Relaxed structures: Pnma GeSe(100) on P63/mmc WSe2(0001)

4 cells of GeSe(100) on 7 of WSe2(0001), with [021] along [5-4-10]; the film is strained by −0.1% and −4.5% in the plane and +1.2% along its normal. The learned potential PET-MAD placed the film on the substrate, for up to three pairs of terminations. DFT then relaxed up to 6 Å on each side of the interface, with the rest of the substrate held and the rest of the film rigid, and the same atoms of each slab alone.

The strained slab of Pnma GeSe(100) alone (40 Ge and 40 Se atoms), relaxed in r2SCAN+rVV10:
80
Lattice="-1.6497 8.5719 0 -6.5986 -5.7146 0 0 0 38.4" pbc="T T F"
Ge -6.869 -2.675 6.765
Ge -3.569 0.183 6.765
Ge -6.044 3.04 6.765
Ge -2.744 5.897 6.765
Se -3.631 -2.372 6.924
Se -6.106 0.485 6.924
Se -0.332 0.485 6.924
Se -2.806 3.343 6.924
Se -6.521 -2.376 9.251
Se -3.222 0.481 9.251
Se -5.697 3.338 9.251
Se -2.397 6.196 9.251
Ge -3.988 -2.681 9.43
Ge -6.462 0.176 9.43
Ge -0.688 0.176 9.43
Ge -3.163 3.034 9.43
Ge -4.495 -0.625 12.296
Ge -6.97 2.233 12.296
Ge -1.196 2.233 12.296
Ge -3.671 5.09 12.296
Se -5.267 -3.802 12.541
Se -1.968 -0.945 12.541
Se -4.442 1.913 12.541
Se -1.143 4.77 12.541
Se -4.854 -0.945 14.82
Se -7.328 1.913 14.82
Se -1.554 1.912 14.82
Se -4.029 4.77 14.82
Ge -4.905 -3.482 15.066
Ge -7.38 -0.625 15.066
Ge -1.606 -0.625 15.066
Ge -4.08 2.233 15.066
Ge -6.849 -2.684 17.818
Ge -3.55 0.173 17.818
Ge -6.024 3.03 17.818
Ge -2.725 5.888 17.818
Se -3.602 -2.364 18.059
Se -6.077 0.494 18.059
Se -0.303 0.494 18.059
Se -2.777 3.351 18.059
Se -6.487 -2.367 20.34
Se -3.188 0.49 20.34
Se -5.662 3.348 20.34
Se -2.363 6.205 20.34
Ge -3.96 -2.688 20.583
Ge -6.435 0.17 20.583
Ge -0.661 0.17 20.583
Ge -3.136 3.027 20.583
Ge -4.495 -0.625 23.337
Ge -6.97 2.233 23.337
Ge -1.196 2.233 23.337
Ge -3.671 5.09 23.337
Se -5.267 -3.802 23.582
Se -1.968 -0.945 23.582
Se -4.442 1.913 23.582
Se -1.143 4.77 23.582
Se -4.854 -0.945 25.861
Se -7.328 1.913 25.861
Se -1.554 1.912 25.861
Se -4.029 4.77 25.861
Ge -4.905 -3.482 26.107
Ge -7.38 -0.625 26.107
Ge -1.606 -0.625 26.107
Ge -4.08 2.233 26.107
Ge -6.883 -2.714 29.02
Ge -3.584 0.143 29.02
Ge -6.058 3 29.02
Ge -2.759 5.858 29.02
Se -3.645 -2.41 29.19
Se -6.12 0.447 29.19
Se -0.346 0.447 29.19
Se -2.821 3.304 29.19
Se -6.524 -2.408 31.519
Se -3.225 0.449 31.519
Se -5.699 3.307 31.519
Se -2.4 6.164 31.519
Ge -3.986 -2.708 31.687
Ge -6.461 0.149 31.687
Ge -0.687 0.149 31.687
Ge -3.161 3.007 31.687
